Relaxed point defects in Mg2Ga2SeS4 (P-3m1)

Each is one defect in a periodic cell, named by the atoms that it adds and removes. Nearby atoms may have rearranged, and its site needn't be the most stable one. Unless it was free, the lattice is the bulk crystal's, which may come from another functional.

Ru in place of one Ga atom (Ga13Mg14RuS28Se7, charge -3), loosely relaxed in r2SCAN+rVV10:
63
Lattice="7.468 6.4674 0 -1.867 9.7012 0 0 0 15.3434" pbc="T T T"
Se 1.848 3.198 0.019
Se 0.002 6.432 0.031
Se 3.743 6.438 0.039
Se 1.864 9.682 0.032
Se 5.618 9.667 0.013
Se 3.738 12.91 0.041
Se 5.6 16.14 0.087
Mg 0.003 2.122 1.611
Mg 1.862 5.362 1.586
Mg 5.609 5.358 1.614
Mg 0.007 8.578 1.597
Mg 3.736 8.592 1.584
Mg 1.863 11.826 1.588
Mg 5.62 11.826 1.585
S 3.746 10.75 2.942
S 0.009 4.275 2.978
S 3.731 4.285 2.965
S 1.872 7.512 2.976
S 5.6 7.519 2.978
S 0.01 10.744 2.974
S 5.607 13.973 2.982
Ga 3.742 10.759 5.126
Ga 0.007 4.282 5.169
Ga 3.749 4.295 5.154
Ga 1.867 7.533 5.162
Ga 5.608 7.53 5.166
Ga 0.019 10.763 5.161
Ga 5.609 13.991 5.166
S 1.872 5.371 6.125
S 5.607 5.38 6.134
S -0.004 8.614 6.14
S 3.727 8.619 6.122
S 1.887 11.844 6.123
S 5.6 11.828 6.127
S 0.008 2.125 6.151
S 5.246 7.732 9.151
S 0.349 10.928 9.186
S 5.598 13.906 9.27
S 0.085 4.156 9.367
S 3.87 4.501 9.374
S 1.638 7.58 9.357
S 3.782 10.842 9.358
Ru -0.007 1.468 9.939
Ga 1.86 5.412 10.15
Ga 3.477 8.636 10.193
Ga 5.76 11.774 10.167
Ga 1.989 12.086 10.212
Ga 6.015 5.869 10.299
Ga -0.526 9.082 10.32
S -0.016 1.99 12.259
S 1.86 5.359 12.412
S 0.006 8.586 12.448
S 3.715 8.601 12.422
S 1.875 11.84 12.435
S 5.616 11.835 12.413
S 5.589 5.341 12.455
Mg -0.001 4.142 13.48
Mg 5.648 7.51 13.615
Mg -0.062 10.753 13.611
Mg 3.711 4.283 13.66
Mg 1.873 7.5 13.66
Mg 3.743 10.755 13.651
Mg 5.61 14 13.672

Ru in place of one Ga atom (Ga13Mg14RuS28Se7, charge -2, atomic moments summing to 0.8 μB), relaxed in r2SCAN+rVV10:
63
Lattice="7.468 6.4674 0 -1.867 9.7012 0 0 0 15.3434" pbc="T T T"
Se 1.875 3.223 0.034
Se 0.001 6.436 0.011
Se 3.742 6.461 0.012
Se 1.857 9.696 0.014
Se 5.594 9.694 0.037
Se 3.733 12.917 0.026
Se 5.601 16.146 0.045
Mg 0.002 2.14 1.609
Mg 1.87 5.377 1.6
Mg 5.602 5.376 1.608
Mg 0.004 8.597 1.599
Mg 3.728 8.609 1.6
Mg 1.865 11.836 1.608
Mg 5.609 11.842 1.609
S 3.736 4.297 2.95
S 0.006 4.295 2.97
S 1.87 7.528 2.961
S 5.6 7.534 2.962
S 0 10.756 2.964
S 3.737 10.763 2.951
S 5.605 13.997 2.957
Ga 3.76 4.312 5.134
Ga 1.876 7.545 5.147
Ga 3.731 10.776 5.136
Ga 5.606 13.995 5.143
Ga 0.002 4.294 5.159
Ga 5.609 7.535 5.152
Ga 0.019 10.771 5.153
S 0.004 2.137 6.13
S 1.879 5.382 6.1
S 5.617 5.385 6.131
S -0.005 8.614 6.119
S 3.74 8.626 6.119
S 5.591 11.841 6.122
S 1.868 11.865 6.128
S 0.003 4.531 9.158
S 3.709 4.279 9.294
S 5.601 7.532 9.283
S 1.897 7.559 9.296
S 0.009 10.751 9.273
S 3.771 10.807 9.301
S 5.57 14.088 9.312
Ru 0.008 2.347 10.023
Ga 1.84 5.374 10.195
Ga 5.553 5.466 10.219
Ga 3.793 8.599 10.194
Ga 0.016 8.678 10.202
Ga 1.806 11.8 10.208
Ga 5.639 11.896 10.196
S -0.001 2.119 12.36
S 1.858 5.382 12.415
S 5.584 5.376 12.436
S -0.004 8.604 12.421
S 3.733 8.622 12.417
S 1.868 11.839 12.426
S 5.609 11.857 12.415
Mg -0.002 4.22 13.627
Mg 5.647 7.565 13.643
Mg -0.053 10.789 13.642
Mg 3.72 4.297 13.685
Mg 1.867 7.536 13.679
Mg 3.741 10.768 13.681
Mg 5.598 14.005 13.688

Ru in place of one Ga atom (Ga13Mg14RuS28Se7, atomic moments summing to 0.8 μB), loosely relaxed in r2SCAN+rVV10:
63
Lattice="7.468 6.4674 0 -1.867 9.7012 0 0 0 15.3434" pbc="T T T"
Se -0.003 6.484 0.019
Se 3.723 6.462 0.016
Se 1.887 9.696 0.019
Se 3.736 12.941 0.009
Mg 0.003 2.156 1.615
Mg 1.859 5.391 1.625
Mg 5.6 5.389 1.614
Mg 0.009 8.632 1.623
Mg 3.737 8.616 1.632
Mg 1.875 11.855 1.617
Mg 5.601 11.865 1.621
S -0.004 4.307 2.928
S 3.731 4.31 2.928
S 1.868 7.544 2.944
S 5.609 7.542 2.929
S 0.003 10.785 2.928
S 3.742 10.777 2.934
S 5.604 14.021 2.929
Ga 0.006 4.309 5.115
Ga 3.73 4.309 5.115
Ga 1.869 7.541 5.129
Ga 5.605 7.543 5.117
Ga 0.005 10.778 5.116
Ga 3.745 10.774 5.12
Ga 5.609 14.02 5.116
S -0.001 2.158 6.089
S 1.862 5.385 6.098
S 5.594 5.388 6.081
S 0.002 8.63 6.094
S 3.736 8.622 6.092
S 1.868 11.855 6.083
S 5.605 11.865 6.083
S 3.747 10.785 9.244
S -0.031 4.297 9.274
S 3.726 4.307 9.264
S 1.831 7.512 9.25
S 5.531 7.578 9.279
S 0.064 10.763 9.331
S 5.592 14.032 9.271
Ru -0.017 2.149 10.1
Ga 1.852 5.364 10.225
Ga 5.581 5.411 10.214
Ga 0.003 8.611 10.233
Ga 3.681 8.631 10.212
Ga 1.903 11.847 10.232
Ga 5.59 11.863 10.218
S 0.056 2.105 12.294
S 1.861 5.375 12.42
S 5.601 5.406 12.41
S 0.009 8.605 12.426
S 3.72 8.632 12.409
S 1.9 11.875 12.424
S 5.603 11.857 12.415
Mg -0.009 4.35 13.741
Mg 3.741 4.322 13.719
Mg 1.872 7.538 13.719
Mg 5.555 7.543 13.729
Mg 0.072 10.75 13.724
Mg 3.739 10.784 13.719
Mg 5.596 14.013 13.713
Se 0.003 0.027 15.304
Se 1.852 3.225 15.312
Se 5.612 9.697 15.321

Br in place of one S atom (BrGa14Mg14S27Se7, charge -1), loosely relaxed in r2SCAN+rVV10:
63
Lattice="7.468 6.4674 0 -1.867 9.7012 0 0 0 15.3434" pbc="T T T"
Se 0.002 0.031 0.022
Se 1.87 3.242 0.035
Se 5.615 9.713 0.025
Se 3.745 12.957 0.023
Se 0.012 6.511 0.059
Se 3.724 6.477 0.052
Se 1.895 9.709 0.056
Mg 5.607 5.404 1.637
Mg 1.883 11.875 1.638
Mg 5.61 11.878 1.633
Mg 0.011 2.172 1.656
Mg 1.868 5.409 1.657
Mg 3.748 8.631 1.658
Mg 0.018 8.652 1.656
S 0.005 4.328 2.978
S 3.743 4.328 2.96
S 1.878 7.562 2.987
S 5.615 7.557 2.982
S 0.014 10.8 2.983
S 3.749 10.797 2.957
S 5.612 14.03 2.952
Ga 3.743 4.319 5.146
Ga 3.758 10.793 5.143
Ga 5.616 14.027 5.135
Ga 0.024 4.349 5.168
Ga 1.883 7.552 5.174
Ga 5.594 7.551 5.172
Ga 0.03 10.774 5.173
S 0.009 2.174 6.105
S 1.892 5.402 6.138
S 5.61 5.386 6.105
S 0.002 8.619 6.121
S 3.734 8.656 6.125
S 1.891 11.875 6.108
S 5.607 11.882 6.114
S 5.04 7.262 9.026
S 0.6 10.457 9.036
S 0.012 4.516 9.179
S 3.691 4.153 9.32
S 3.908 10.769 9.324
S 5.544 14.085 9.326
Ga 0.022 1.83 9.381
S 1.798 7.449 9.351
Ga 1.843 5.309 10.234
Ga 5.466 5.379 10.207
Ga 0.007 8.604 10.218
Ga 3.66 8.582 10.205
Ga 1.98 11.735 10.241
Ga 5.709 11.892 10.239
Br 0.002 2.193 12.303
S 1.871 5.387 12.45
S 5.595 5.431 12.419
S 3.737 8.642 12.42
S -0.008 8.67 12.433
S 1.871 11.855 12.444
S 5.634 11.888 12.451
Mg 3.752 4.33 13.707
Mg 1.867 7.568 13.694
Mg 3.745 10.799 13.704
Mg 5.602 14.041 13.701
Mg 0.013 4.396 13.797
Mg 5.548 7.541 13.77
Mg 0.055 10.772 13.788

Br in place of one S atom (BrGa14Mg14S27Se7, atomic moments summing to 0.7 μB), relaxed in r2SCAN+rVV10:
63
Lattice="7.468 6.4674 0 -1.867 9.7012 0 0 0 15.3434" pbc="T T T"
Se 0.001 6.501 0.034
Se 3.71 6.459 0.031
Se 1.893 9.696 0.033
Se 3.738 12.94 0.004
Mg 0.003 2.158 1.635
Mg 1.856 5.391 1.648
Mg 5.602 5.387 1.625
Mg 0.01 8.64 1.647
Mg 3.744 8.615 1.648
Mg 1.877 11.861 1.628
Mg 5.601 11.864 1.626
S -0.006 4.31 2.949
S 3.734 4.313 2.933
S 5.611 7.541 2.949
S 3.743 10.78 2.935
S 5.605 14.019 2.933
S 1.87 7.547 2.958
S 0.006 10.791 2.951
Ga 0.007 4.323 5.137
Ga 3.736 4.31 5.118
Ga 1.872 7.544 5.142
Ga 5.595 7.539 5.137
Ga 0.022 10.768 5.139
Ga 3.749 10.78 5.12
Ga 5.606 14.015 5.118
S 0.002 2.158 6.092
S 1.874 5.39 6.099
S 5.598 5.38 6.085
S -0.004 8.617 6.097
S 3.733 8.635 6.097
S 1.881 11.862 6.087
S 5.599 11.867 6.092
S 5.315 7.416 9.15
S 0.282 10.637 9.149
S 0.009 4.521 9.156
S 3.708 4.246 9.275
S 1.837 7.52 9.281
S 3.823 10.786 9.273
S 5.568 14.058 9.286
Ga -0.002 2.091 9.554
Ga 1.862 5.378 10.223
Ga 5.526 5.378 10.218
Ga 0.005 8.604 10.223
Ga 3.678 8.625 10.22
Ga 1.935 11.809 10.229
Ga 5.641 11.897 10.227
Br -0.004 2.163 12.203
S 1.862 5.383 12.421
S 5.598 5.412 12.413
S -0.01 8.645 12.419
S 3.737 8.634 12.417
S 1.857 11.858 12.422
S 5.621 11.863 12.422
Mg 3.743 4.319 13.713
Mg 1.864 7.554 13.707
Mg 3.732 10.793 13.711
Mg 5.596 14.018 13.712
Mg 0.004 4.399 13.797
Mg 5.525 7.514 13.789
Mg 0.067 10.745 13.793
Se -0.002 0.022 15.329
Se 1.856 3.227 15.331
Se 5.615 9.697 15.327

Ta in place of one Ga atom (Ga13Mg14S28Se7Ta, charge +2), loosely relaxed in r2SCAN+rVV10:
63
Lattice="7.468 6.4674 0 -1.867 9.7012 0 0 0 15.3434" pbc="T T T"
Se 3.701 6.446 0.03
Se -0.002 6.506 0.031
Se 1.9 9.688 0.027
Mg 0.001 2.157 1.654
Mg 1.849 5.391 1.681
Mg 5.597 5.384 1.655
Mg 0.01 8.64 1.679
Mg 3.741 8.61 1.677
Mg 1.874 11.856 1.655
Mg 5.598 11.866 1.653
S -0.013 4.302 2.944
S 3.73 4.308 2.934
S 5.615 7.541 2.941
S -0.002 10.794 2.946
S 3.741 10.777 2.935
S 5.602 14.02 2.935
S 1.867 7.547 2.96
Ga 0.007 4.324 5.133
Ga 3.726 4.311 5.122
Ga 1.871 7.544 5.145
Ga 5.592 7.537 5.129
Ga 0.019 10.769 5.135
Ga 3.747 10.772 5.123
Ga 5.605 14.021 5.122
S -0.003 2.159 6.111
S 1.864 5.391 6.112
S 5.591 5.385 6.088
S -0.001 8.625 6.107
S 3.737 8.626 6.108
S 1.875 11.858 6.09
S 5.6 11.866 6.089
S 3.754 4.303 9.213
S 0.016 4.441 9.19
S 1.857 7.529 9.214
S 5.47 7.483 9.188
S 0.109 10.718 9.171
S 3.737 10.78 9.218
S 5.596 13.998 9.213
Ta -0.007 2.148 9.787
Ga 5.603 5.298 10.244
Ga -0.005 8.504 10.249
Ga 1.946 11.897 10.245
Ga 5.53 11.897 10.244
Ga 1.966 5.432 10.252
Ga 3.622 8.676 10.254
S -0.003 2.156 11.99
S 1.855 5.373 12.414
S 5.621 5.415 12.407
S -0.007 8.649 12.41
S 3.749 8.616 12.415
S 5.615 11.834 12.409
S 1.845 11.862 12.409
Mg 3.746 4.321 13.76
Mg 0.001 4.402 13.846
Mg 1.862 7.547 13.767
Mg 5.52 7.501 13.844
Mg 0.076 10.741 13.839
Mg 3.725 10.783 13.759
Mg 5.604 14.003 13.76
Se 0.001 0.029 15.288
Se 1.844 3.22 15.291
Se 5.627 9.687 15.291
Se 3.734 12.937 15.333

Ta in place of one Ga atom (Ga13Mg14S28Se7Ta), loosely relaxed in r2SCAN+rVV10:
63
Lattice="7.468 6.4674 0 -1.867 9.7012 0 0 0 15.3434" pbc="T T T"
Se -0.001 6.493 0.013
Se 3.723 6.468 0.02
Se 1.877 9.706 0.019
Se 3.736 12.946 0.008
Mg 0.004 2.164 1.616
Mg 1.864 5.396 1.632
Mg 5.601 5.393 1.62
Mg 0.008 8.637 1.632
Mg 3.738 8.623 1.632
Mg 1.873 11.866 1.624
Mg 5.601 11.868 1.622
S -0.002 4.314 2.934
S 3.736 4.316 2.939
S 5.612 7.55 2.936
S 0 10.79 2.94
S 3.739 10.781 2.937
S 5.605 14.023 2.935
S 1.869 7.551 2.951
Ga 0.006 4.309 5.121
Ga 3.744 4.31 5.125
Ga 1.871 7.547 5.136
Ga 5.603 7.542 5.123
Ga 0.015 10.774 5.128
Ga 3.743 10.774 5.123
Ga 5.606 14.017 5.121
S 0.001 2.157 6.103
S 1.87 5.387 6.09
S 5.602 5.393 6.097
S -0.003 8.626 6.104
S 3.74 8.624 6.101
S 1.871 11.855 6.1
S 5.601 11.86 6.086
S 0.028 4.552 9.136
S 5.571 13.962 9.241
S 3.727 4.228 9.254
S 1.894 7.497 9.26
S 5.643 7.471 9.335
S -0.071 10.693 9.322
S 3.72 10.71 9.271
Ta -0.008 2.364 10.034
Ga 5.591 5.287 10.201
Ga 1.961 5.36 10.236
Ga -0.015 8.509 10.192
Ga 3.74 8.534 10.227
Ga 1.831 11.736 10.218
Ga 5.519 11.822 10.216
S 0.003 2.215 12.278
S 1.867 5.403 12.425
S 5.601 5.41 12.399
S -0.009 8.632 12.394
S 3.746 8.647 12.425
S 1.853 11.872 12.415
S 5.601 11.866 12.41
Mg 3.743 4.327 13.712
Mg 1.867 7.571 13.706
Mg 0.045 10.763 13.747
Mg 3.727 10.804 13.713
Mg 5.595 14.029 13.703
Mg -0.003 4.374 13.765
Mg 5.554 7.536 13.753
Se 0.002 0.026 15.312
Se 1.861 3.236 15.326
Se 5.611 9.705 15.327

Ta in place of one Ga atom (Ga13Mg14S28Se7Ta, charge -2), relaxed in r2SCAN+rVV10:
63
Lattice="7.468 6.4674 0 -1.867 9.7012 0 0 0 15.3434" pbc="T T T"
Se 0.015 0.045 0
Se 1.888 3.251 0.047
Se 0.011 6.509 0.03
Se 3.744 6.512 0.045
Se 5.619 9.747 0.013
Se 1.877 9.757 0.02
Se 3.752 12.97 0.011
Mg 0.006 2.196 1.619
Mg 1.874 5.428 1.636
Mg 5.611 5.431 1.607
Mg 0.016 8.667 1.61
Mg 3.742 8.662 1.614
Mg 1.885 11.896 1.625
Mg 5.618 11.89 1.62
S 3.741 10.811 2.944
S 5.609 14.058 2.932
S 0.01 4.348 2.982
S 3.746 4.35 2.962
S 1.876 7.586 2.971
S 5.61 7.586 2.955
S 0.005 10.817 2.953
Ga 5.604 7.595 5.147
Ga -0.002 10.814 5.142
Ga 3.713 10.833 5.134
Ga 5.59 14.068 5.118
Ga -0.004 4.364 5.182
Ga 3.738 4.365 5.155
Ga 1.873 7.592 5.165
S 0.007 2.18 6.122
S 1.878 5.435 6.122
S 5.613 5.442 6.11
S -0.021 8.661 6.106
S 3.739 8.678 6.113
S 1.845 11.898 6.12
S 5.558 11.924 6.083
S -0.223 4.413 8.874
S 1.902 7.501 9.245
S 3.832 4.216 9.295
S 5.614 7.473 9.337
S 0.027 10.694 9.284
S 3.812 10.686 9.28
S 5.624 14.031 9.283
Ta 0.134 2.401 10.021
Ga 1.948 11.716 10.122
Ga 5.611 11.856 10.15
Ga 5.608 5.338 10.212
Ga 0.132 8.52 10.158
Ga 3.679 8.463 10.2
Ga 1.863 4.144 10.697
S -0.064 2.18 12.367
S 5.604 5.396 12.431
S 0.008 8.67 12.392
S 3.737 8.674 12.425
S 1.871 11.899 12.374
S 5.658 11.877 12.378
S 1.903 5.477 12.472
Mg 0.06 4.35 13.712
Mg 3.729 4.358 13.72
Mg 1.87 7.639 13.696
Mg 5.579 7.561 13.685
Mg 0 10.828 13.66
Mg 3.757 10.839 13.657
Mg 5.628 14.042 13.659

Ta in place of one Ga atom (Ga13Mg14S28Se7Ta, charge -1, atomic moments summing to 0.7 μB), relaxed in r2SCAN+rVV10:
63
Lattice="7.468 6.4674 0 -1.867 9.7012 0 0 0 15.3434" pbc="T T T"
Se 1.882 3.252 0.027
Se 0.01 6.522 0.025
Se 3.734 6.517 0.043
Se 5.616 9.746 0.002
Se 1.879 9.758 0.016
Se 3.742 12.976 0.009
Mg 0.005 2.195 1.614
Mg 1.872 5.433 1.633
Mg 5.609 5.434 1.61
Mg 0.016 8.672 1.618
Mg 3.741 8.665 1.623
Mg 1.883 11.901 1.624
Mg 5.609 11.899 1.611
S 0.005 4.35 2.948
S 5.613 7.587 2.946
S 0.008 10.823 2.942
S 3.743 10.817 2.937
S 5.608 14.06 2.927
S 3.746 4.353 2.95
S 1.875 7.587 2.967
Ga 3.741 4.343 5.136
Ga 0.004 4.351 5.137
Ga 5.605 7.583 5.132
Ga 0.013 10.804 5.127
Ga 3.738 10.811 5.122
Ga 5.601 14.056 5.11
Ga 1.872 7.583 5.157
S 0.011 2.185 6.1
S 1.87 5.42 6.105
S 5.604 5.431 6.095
S -0.015 8.659 6.105
S 3.744 8.666 6.106
S 1.869 11.886 6.099
S 5.589 11.909 6.074
S -0.285 4.383 8.945
S 1.901 7.503 9.232
S 3.868 4.21 9.292
S 5.6 7.465 9.314
S 0.065 10.688 9.255
S 3.797 10.689 9.268
S 5.639 14.02 9.287
Ta 0.144 2.388 10.055
Ga 1.963 11.725 10.14
Ga 5.632 5.348 10.233
Ga 0.14 8.498 10.183
Ga 3.668 8.484 10.203
Ga 5.567 11.869 10.197
Ga 1.944 4.136 10.716
S -0.076 2.203 12.355
S 5.603 5.41 12.439
S -0.002 8.678 12.394
S 3.737 8.678 12.415
S 1.852 11.908 12.372
S 5.629 11.886 12.402
S 1.886 5.479 12.46
Mg 0.05 4.382 13.747
Mg 3.721 4.375 13.736
Mg 1.869 7.644 13.705
Mg 5.558 7.566 13.719
Mg 0.008 10.821 13.696
Mg 3.74 10.837 13.684
Mg 5.617 14.051 13.686
Se 0.012 0.051 15.335

Ta in place of one Ga atom (Ga13Mg14S28Se7Ta, charge +1, atomic moments summing to 0.6 μB), relaxed in r2SCAN+rVV10:
63
Lattice="7.468 6.4674 0 -1.867 9.7012 0 0 0 15.3434" pbc="T T T"
Se -0.002 6.49 0.011
Se 3.714 6.455 0.016
Se 1.885 9.696 0.018
Mg 0.001 2.158 1.626
Mg 1.857 5.393 1.645
Mg 5.598 5.385 1.631
Mg 0.01 8.63 1.646
Mg 3.737 8.613 1.645
Mg 1.874 11.858 1.632
Mg 5.599 11.864 1.629
S -0.005 4.307 2.926
S 3.73 4.31 2.925
S 1.868 7.545 2.948
S 5.611 7.545 2.926
S -0.002 10.787 2.928
S 3.74 10.774 2.924
S 5.603 14.019 2.925
Ga 0.003 4.312 5.114
Ga 3.742 4.305 5.111
Ga 1.868 7.546 5.132
Ga 5.601 7.54 5.114
Ga 0.014 10.774 5.117
Ga 3.744 10.778 5.111
Ga 5.602 14.017 5.111
S -0.001 2.157 6.1
S 1.87 5.383 6.076
S 5.598 5.391 6.084
S -0.008 8.628 6.089
S 3.739 8.627 6.085
S 1.87 11.853 6.086
S 5.601 11.862 6.076
S 0.019 4.488 9.139
S 3.732 4.27 9.235
S 1.868 7.521 9.239
S 5.532 7.476 9.249
S 3.758 10.764 9.246
S 5.582 14.006 9.228
S 0.052 10.712 9.259
Ta -0.012 2.233 9.945
Ga 5.584 5.309 10.227
Ga 1.94 5.405 10.24
Ga -0.005 8.534 10.229
Ga 3.686 8.614 10.237
Ga 1.906 11.827 10.232
Ga 5.556 11.888 10.231
S -0.001 2.155 12.158
S 1.858 5.387 12.415
S 5.602 5.405 12.405
S -0.01 8.635 12.406
S 3.746 8.632 12.418
S 1.85 11.862 12.413
S 5.611 11.854 12.408
Mg 3.74 4.317 13.732
Mg 1.865 7.556 13.731
Mg 3.726 10.794 13.732
Mg 5.595 14.013 13.732
Mg -0.001 4.374 13.79
Mg 5.538 7.514 13.794
Mg 0.057 10.747 13.791
Se -0.001 0.021 15.3
Se 1.851 3.223 15.302
Se 5.617 9.694 15.3
Se 3.734 12.939 15.342

W in place of one Ga atom (Ga13Mg14S28Se7W, charge +3), relaxed in r2SCAN+rVV10:
63
Lattice="7.468 6.4674 0 -1.867 9.7012 0 0 0 15.3434" pbc="T T T"
Se 3.698 6.435 0.007
Se 0.002 6.516 0.012
Se 1.912 9.692 0.022
Mg -0.038 2.201 1.719
Mg 1.818 5.438 1.736
Mg 5.552 5.414 1.718
Mg -0.029 8.675 1.738
Mg 3.71 8.653 1.738
Mg 1.835 11.891 1.722
Mg 5.567 11.91 1.713
S 3.683 4.344 2.963
S -0.046 4.35 2.958
S 1.832 7.591 2.98
S 5.574 7.574 2.956
S -0.043 10.828 2.963
S 3.704 10.818 2.96
S 5.562 14.062 2.96
Ga -0.022 4.34 5.161
Ga 3.709 4.325 5.165
Ga 1.849 7.566 5.178
Ga 5.578 7.562 5.16
Ga -0.018 10.793 5.165
Ga 3.716 10.798 5.162
Ga 5.58 14.039 5.162
S -0.027 2.179 6.117
S 1.84 5.409 6.115
S 5.571 5.413 6.112
S -0.029 8.649 6.126
S 3.717 8.645 6.121
S 1.841 11.871 6.12
S 5.574 11.884 6.111
S 0.051 4.382 9.12
S 3.766 4.269 9.191
S 1.899 7.492 9.201
S 3.748 10.735 9.209
S 5.617 13.948 9.177
S 5.644 7.496 9.262
S -0.029 10.733 9.286
W 0.006 2.226 9.959
Ga 5.639 5.259 10.177
Ga 1.985 5.384 10.21
Ga 0.009 8.477 10.18
Ga 3.707 8.597 10.205
Ga 1.921 11.831 10.184
Ga 5.562 11.833 10.184
S 0.034 2.145 12.111
S 1.898 5.352 12.388
S 5.66 5.381 12.36
S 0.021 8.612 12.363
S 3.784 8.595 12.391
S 1.88 11.837 12.373
S 5.656 11.808 12.368
Mg 3.787 4.284 13.658
Mg 1.895 7.526 13.666
Mg 3.77 10.761 13.661
Mg 5.637 13.972 13.657
Mg 0.036 4.384 13.769
Mg 5.537 7.462 13.762
Mg 0.126 10.698 13.751
Se 0.01 0.035 15.275
Se 1.849 3.201 15.288
Se 5.63 9.686 15.295
Se 3.739 12.937 15.34

W in place of one Ga atom (Ga13Mg14S28Se7W, charge +1), relaxed in r2SCAN+rVV10:
63
Lattice="7.468 6.4674 0 -1.867 9.7012 0 0 0 15.3434" pbc="T T T"
Se 3.701 6.45 0.037
Se -0.001 6.51 0.03
Se 1.901 9.693 0.036
Se 3.734 12.943 0.006
Mg 0.002 2.16 1.636
Mg 5.597 5.382 1.646
Mg 1.878 11.862 1.647
Mg 5.596 11.871 1.643
Mg 1.852 5.393 1.671
Mg 0.013 8.638 1.669
Mg 3.741 8.611 1.67
S -0.011 4.307 2.937
S 3.73 4.311 2.946
S 5.616 7.541 2.938
S 0.001 10.794 2.94
S 3.742 10.777 2.942
S 5.604 14.024 2.942
S 1.868 7.547 2.971
Ga 0.003 4.308 5.126
Ga 3.743 4.306 5.134
Ga 5.606 7.54 5.127
Ga 0.015 10.773 5.13
Ga 3.746 10.775 5.13
Ga 5.604 14.018 5.13
Ga 1.87 7.547 5.157
S 0.003 2.154 6.1
S 1.867 5.381 6.095
S 5.6 5.393 6.103
S -0.007 8.63 6.113
S 3.745 8.624 6.107
S 1.87 11.851 6.105
S 5.602 11.861 6.092
S 0.028 4.461 9.126
S 3.733 4.262 9.246
S 5.587 13.958 9.233
S 1.88 7.513 9.253
S 3.729 10.729 9.264
S 5.674 7.498 9.351
S -0.084 10.741 9.35
W -0.01 2.327 10.042
Ga 5.604 5.284 10.218
Ga 1.952 5.388 10.244
Ga -0.02 8.519 10.218
Ga 3.734 8.564 10.239
Ga 1.859 11.788 10.231
Ga 5.538 11.836 10.23
S 0.006 2.186 12.191
S 1.853 5.391 12.423
S 5.608 5.409 12.403
S -0.013 8.641 12.403
S 3.758 8.635 12.43
S 1.842 11.874 12.42
S 5.616 11.852 12.412
Mg 3.739 4.325 13.733
Mg 1.868 7.563 13.728
Mg 3.727 10.801 13.73
Mg 5.595 14.019 13.73
Mg -0.001 4.414 13.828
Mg 5.508 7.498 13.829
Mg 0.091 10.731 13.825
Se 0.001 0.026 15.302
Se 1.85 3.225 15.307
Se 5.619 9.696 15.306

W in place of one Ga atom (Ga13Mg14S28Se7W, charge -1), relaxed in r2SCAN+rVV10:
63
Lattice="7.468 6.4674 0 -1.867 9.7012 0 0 0 15.3434" pbc="T T T"
Se 1.89 3.251 0.029
Se 0.011 6.525 0.023
Se 3.735 6.517 0.042
Se 1.882 9.763 0.015
Se 3.747 12.973 0.006
Mg 0.007 2.191 1.608
Mg 1.878 5.435 1.633
Mg 5.611 5.434 1.606
Mg 0.017 8.672 1.615
Mg 3.743 8.663 1.621
Mg 1.889 11.901 1.629
Mg 5.613 11.898 1.608
S 0.011 4.348 2.94
S 5.614 7.585 2.941
S 0.012 10.821 2.939
S 3.75 10.813 2.938
S 5.611 14.06 2.927
S 3.75 4.351 2.954
S 1.876 7.589 2.971
Ga 0.017 4.341 5.128
Ga 3.754 4.335 5.141
Ga 5.612 7.581 5.127
Ga 0.017 10.799 5.123
Ga 3.752 10.806 5.124
Ga 5.606 14.05 5.112
Ga 1.882 7.581 5.161
S 0.018 2.179 6.092
S 1.879 5.413 6.101
S 5.613 5.43 6.101
S -0.01 8.656 6.104
S 3.756 8.663 6.109
S 1.876 11.876 6.104
S 5.605 11.902 6.075
S -0.259 4.323 8.911
S 1.876 7.56 9.212
S 3.802 4.22 9.314
S -0.017 10.748 9.324
S 3.823 10.677 9.262
S 5.616 14.018 9.28
S 5.645 7.495 9.384
W 0.154 2.439 10.074
Ga 1.98 11.707 10.105
Ga 5.596 5.35 10.227
Ga 0.103 8.53 10.172
Ga 3.676 8.459 10.208
Ga 5.582 11.869 10.186
Ga 1.914 4.088 10.782
S -0.079 2.203 12.333
S 1.837 11.924 12.347
S 5.593 5.396 12.436
S -0.011 8.685 12.391
S 3.725 8.683 12.422
S 5.644 11.877 12.393
S 1.878 5.48 12.472
Mg 3.722 4.376 13.742
Mg 5.551 7.556 13.697
Mg 1.86 7.653 13.709
Mg 0.016 10.824 13.695
Mg 3.735 10.847 13.671
Mg 5.618 14.049 13.675
Mg 0.051 4.374 13.758
Se 0.012 0.054 15.324
Se 5.619 9.742 15.336

W in place of one Ga atom (Ga13Mg14S28Se7W, charge -3), loosely relaxed in r2SCAN+rVV10:
63
Lattice="7.468 6.4674 0 -1.867 9.7012 0 0 0 15.3434" pbc="T T T"
Se 0.019 6.443 0.007
Se 5.599 9.67 0
Mg -0.01 2.125 1.647
Mg 1.875 11.821 1.615
Mg 1.933 5.313 1.662
Mg 5.564 5.314 1.663
Mg 0.013 8.578 1.673
Mg 3.74 8.558 1.675
Mg 5.598 11.837 1.655
S 3.753 4.198 2.857
S -0.008 4.296 2.933
S 3.725 10.72 2.913
S -0.009 10.756 2.906
S 1.883 7.47 2.956
S 5.616 7.483 2.959
S 5.62 13.986 2.957
Ga -0.119 4.409 5.144
Ga 3.706 5.002 5.113
Ga 0.053 10.897 5.122
Ga 3.578 10.854 5.122
Ga 1.924 7.469 5.182
Ga 5.672 7.52 5.183
Ga 5.717 14.099 5.174
S 0.015 2.271 6.049
S 3.764 8.62 6.042
S 0.124 8.748 6.027
S 5.434 11.894 6.033
S 1.824 11.987 6.028
S 6.06 5.574 6.306
S 1.28 5.628 6.377
S 3.722 4.257 9.233
S 5.618 7.489 9.242
S 0.011 4.263 9.27
S 1.874 7.533 9.254
S -0.043 10.737 9.262
S 3.772 10.755 9.263
S 5.613 13.983 9.262
W -0.027 2.146 10.147
Ga 1.868 5.347 10.167
Ga 5.585 5.353 10.161
Ga 0.005 8.595 10.169
Ga 3.758 8.559 10.175
Ga 1.857 11.774 10.156
Ga 5.637 11.819 10.187
S -0.006 2.135 12.399
S 1.875 5.374 12.389
S 5.6 5.366 12.382
S -0.001 8.599 12.39
S 3.743 8.615 12.393
S 1.862 11.833 12.377
S 5.608 11.832 12.404
Mg 0.003 4.325 13.734
Mg 3.739 4.286 13.692
Mg 1.874 7.524 13.688
Mg 5.577 7.506 13.731
Mg 0.023 10.731 13.729
Mg 3.734 10.763 13.695
Mg 5.604 13.989 13.698
Se 1.849 3.196 15.289
Se 3.738 6.452 15.314
Se 1.872 9.662 15.338
Se 3.761 12.9 15.301
Se 5.596 16.132 15.334
